Relaxed surfaces of CdMn4Se8 (F-43m)

Miller indices refer to the conventional cell with roughly a = 10.7 Å. A slab's termination, or an adsorbate's site, needn't be the most stable one. Unless it was free, the lattice is the bulk crystal's, which may come from another functional.

A (100) slab (2 Cd, 8 Mn and 16 Se atoms, net moment 28 μB), relaxed in r2SCAN with the first 12 atoms held:
26
Lattice="7.5225 0 0 0 7.5225 0 0 0 22.6743" pbc="T T F"
Se 3.761 1.993 9.928
Mn 1.975 3.761 9.94
Mn 5.547 3.761 9.94
Se 3.761 5.53 9.928
Se 0 2.104 10.165
Se 0 5.419 10.165
Se 1.658 3.761 12.509
Se 5.865 3.761 12.509
Se 1.769 0 12.746
Se 5.754 0 12.746
Mn 0 1.786 12.734
Mn 0 5.736 12.734
Se 2.168 0 6.923
Se 5.354 0 6.923
Se 2.072 3.761 7.418
Se 5.45 3.761 7.418
Mn 3.761 1.865 7.457
Mn 3.761 5.658 7.457
Cd 0 0 8.459
Cd 3.761 3.761 14.216
Mn 1.897 0 15.217
Mn 5.626 0 15.217
Se 0 1.689 15.256
Se 0 5.834 15.256
Se 3.761 1.593 15.751
Se 3.761 5.93 15.751

A (311) slab (4 Cd, 16 Mn and 32 Se atoms, net moment 56 μB), relaxed in r2SCAN with the first 18 atoms held:
52
Lattice="7.5225 0 0 -3.7613 12.4747 0 0 0 27.9591" pbc="T T F"
Mn 0 11.227 11.921
Se 2.104 0.634 12.56
Se 5.419 0.634 12.56
Se 0 6.939 12.679
Se 3.761 6.939 12.94
Mn -1.786 8.534 13.444
Mn 1.786 8.534 13.444
Mn 3.761 2.325 13.605
Cd 0 0 13.905
Se 0 10.139 14.187
Se 1.993 3.935 14.378
Se 5.53 3.935 14.378
Se 3.761 9.938 14.354
Mn 3.761 5.556 15.128
Se -2.104 7.439 15.767
Se 2.104 7.439 15.767
Se 3.761 1.269 15.886
Se 0 1.269 16.148
Mn 0 1.676 7.727
Se 1.878 3.117 8.156
Se 5.645 3.117 8.156
Mn 0 4.62 9.055
Se -1.59 6.53 9.153
Se 1.59 6.53 9.153
Se 0 0.158 9.596
Se 3.761 0.17 9.684
Mn 1.868 1.776 10.324
Mn 5.655 1.776 10.324
Mn 0 7.947 10.425
Cd 3.761 5.868 10.495
Se -1.74 9.597 11.149
Se 1.74 9.597 11.149
Se 0 3.234 11.219
Se 3.761 3.265 11.219
Mn 1.921 2.853 16.68
Mn 5.601 2.853 16.68
Mn 3.761 9.117 16.758
Cd 0 6.855 17.252
Se 3.761 4.424 17.363
Se -2.041 10.837 17.36
Se 2.041 10.837 17.36
Se 0 4.247 17.498
Mn 3.761 12.439 18.279
Se 1.696 1.691 18.931
Se 5.827 1.691 18.931
Cd 3.761 0.14 19.01
Se 3.761 8.122 19.029
Se 0 8.013 19.574
Mn -1.874 9.679 19.673
Mn 1.874 9.679 19.673
Se 3.761 11.199 20.445
Se 0 10.84 20.89

A (210) slab (5 Cd, 20 Mn and 40 Se atoms, net moment 70 μB), relaxed in r2SCAN with the first 27 atoms held:
65
Lattice="10.6385 0 0 -5.3192 11.8941 0 0 0 27.8868" pbc="T T F"
Cd 0 2.379 11.565
Se 6.807 6.471 11.948
Se 4.069 0.701 12.124
Mn 6.582 0.684 12.129
Se 9.151 0.383 12.23
Mn -1.263 6.572 12.249
Se 1.251 6.577 12.266
Se 6.57 2.938 13.242
Mn 4.056 2.944 13.259
Se 3.832 9.132 13.278
Se -1.251 8.814 13.384
Mn 1.263 8.831 13.379
Se 1.488 3.044 13.56
Cd 5.319 7.136 13.943
Se 1.488 11.229 14.326
Mn 1.263 5.442 14.508
Se -1.251 5.459 14.503
Se 3.832 5.141 14.609
Se -4.069 11.335 14.644
Mn 4.056 11.329 14.628
Mn -1.263 7.701 15.638
Se 1.251 7.696 15.621
Se 3.832 1.996 15.657
Mn 1.263 1.694 15.757
Se 9.388 1.678 15.763
Se 6.807 7.802 15.939
Cd 5.319 0 16.322
Se 1.94 9.055 7.232
Se -4.056 9.204 7.781
Mn 4.112 9.273 7.989
Se -1.509 11.753 8.367
Se 4.243 11.505 8.907
Cd 0.023 9.649 8.952
Mn -3.876 11.404 9.003
Se 1.583 1.93 9.447
Mn 4.025 1.789 9.915
Se 6.541 1.87 9.887
Se -1.514 7.661 9.902
Se 4.249 7.894 9.976
Mn 6.741 8.154 10.044
Se -1.543 4.421 10.85
Se 4.161 4.067 10.953
Mn 4.079 10.156 11.01
Mn 6.66 4.054 11.082
Se 1.476 10.181 11.157
Se -4.07 10.304 11.319
Se 6.568 3.969 16.567
Se 1.476 4.092 16.73
Mn -3.978 10.219 16.805
Mn 4.079 4.117 16.876
Se 4.161 10.206 16.934
Se -1.543 9.852 17.037
Mn 6.741 6.119 17.843
Se 4.249 6.379 17.911
Se 1.222 0.509 17.999
Mn 9.344 0.589 17.972
Se -1.514 6.612 17.985
Se 6.902 0.449 18.44
Mn 6.763 2.869 18.884
Cd 0.023 4.624 18.934
Se 4.243 2.768 18.98
Se 9.13 2.52 19.52
Mn 4.112 5 19.898
Se 6.582 5.069 20.106
Se 1.94 5.218 20.655
